Relaxed structures: Fm-3m Xe(110) on F-43m NbRuSb(110)

1 cell of Xe(110) on 1 of NbRuSb(110), with [1-10] along [1-10]; the film is strained by +0.5% and +0.5% in the plane and +0.1% along its normal. The learned potential PET-MAD placed the film on the substrate, for up to three pairs of terminations. DFT then relaxed up to 6 Å on each side of the interface, with the rest of the substrate held and the rest of the film rigid, and the same atoms of each slab alone.

The interface (Nb11Ru11Sb11Xe9), relaxed in r2SCAN+rVV10:
42
Lattice="4.3486 0 0 0 6.1499 0 0 0 56" pbc="T T F"
Sb 4.347 3.187 6.951
Nb 0 0.055 7.239
Ru 2.178 1.536 7.261
Nb 2.175 3.064 9.207
Ru 0 4.665 9.266
Sb 2.175 6.14 9.332
Sb 0 3.084 11.425
Nb 0 0.014 11.469
Ru 2.173 1.543 11.469
Sb 2.174 0 13.616
Nb 2.174 3.075 13.616
Ru 0 4.612 13.616
Nb 0 0 15.79
Ru 2.174 1.538 15.79
Sb 0 3.075 15.79
Sb 2.174 0 17.965
Nb 2.174 3.075 17.965
Ru 0 4.612 17.965
Nb 0 0 20.139
Ru 2.174 1.538 20.139
Sb 0 3.075 20.139
Sb 2.174 0 22.313
Nb 2.174 3.075 22.313
Ru 0 4.612 22.313
Nb 0.005 0.009 24.468
Ru 2.179 1.539 24.476
Sb 0.005 3.085 24.508
Sb 2.187 6.128 26.607
Nb 2.183 3.039 26.73
Ru 0.012 4.655 26.681
Nb 0.02 0.033 28.69
Ru 2.195 1.521 28.702
Sb 0.026 3.243 29.018
Xe 2.581 0.305 31.549
Xe 0.511 3.394 33.549
Xe 2.737 0.331 35.802
Xe 0.582 3.406 37.966
Xe 2.756 0.331 40.132
Xe 0.582 3.406 42.297
Xe 2.735 0.329 44.51
Xe 0.557 3.402 46.708
Xe 2.741 0.329 48.958

The strained slab of Fm-3m Xe(110) alone (Xe9), relaxed in r2SCAN+rVV10:
9
Lattice="4.3486 0 0 0 6.1499 0 0 0 30.72" pbc="T T F"
Xe 2.755 0.322 6.535
Xe 0.581 3.397 8.791
Xe 2.765 0.326 10.984
Xe 0.598 3.402 13.193
Xe 2.773 0.327 15.358
Xe 0.598 3.402 17.524
Xe 2.752 0.325 19.737
Xe 0.573 3.398 21.935
Xe 2.758 0.325 24.185
